Relaxed crystal structures

Ba2MgTeO6 (Fm-3m), relaxed in r2SCAN+rVV10:
{"group": "Fm-3m", "cell": {"a": 8.106}, "sites": [["Ba", "8c", 0.25, 0.25, 0.25], ["Mg", "4b", 0.5, 0.5, 0.5], ["Te", "4a", 0, 0, 0], ["O", "24e", 0.2388, 0, 0]]}

MgTeO4 (Cmmm), relaxed in r2SCAN+rVV10:
{"group": "Cmmm", "cell": {"a": 6.329, "b": 6.797, "c": 3.068}, "sites": [["Te", "2a", 0, 0, 0], ["Mg", "2c", 0.5, 0, 0.5], ["O", "4g", 0.2925, 0, 0], ["O", "4j", 0, 0.1872, 0.5]]}

Sr2ZnTeO6 (I4/m), relaxed in r2SCAN+rVV10:
{"group": "I4/m", "cell": {"a": 5.554, "c": 8.057}, "sites": [["Sr", "4d", 0, 0.5, 0.25], ["Zn", "2a", 0, 0, 0], ["Te", "2b", 0, 0, 0.5], ["O", "4e", 0, 0, 0.2611], ["O", "8h", 0.3002, 0.2177, 0]]}

Ba2HgTeO6 (I4/m), relaxed in r2SCAN+rVV10:
{"group": "I4/m", "cell": {"a": 5.886, "c": 8.659}, "sites": [["Ba", "4d", 0, 0.5, 0.25], ["Hg", "2a", 0, 0, 0], ["Te", "2b", 0, 0, 0.5], ["O", "4e", 0, 0, 0.2771], ["O", "8h", 0.3155, 0.2275, 0]]}

Zn3TeO6 (R3), relaxed in r2SCAN+rVV10:
{"group": "R3", "cell": {"a": 5.178, "c": 13.727}, "sites": [["Te", "3a", 0, 0, 0.16], ["Zn", "3a", 0, 0, 0.3753], ["Zn", "3a", 0, 0, 0.6474], ["Zn", "3a", 0, 0, 0.8677], ["O", "9b", 0.2882, -0.008, 0.2495], ["O", "9b", 0.3335, 0.3009, 0.0882]]}
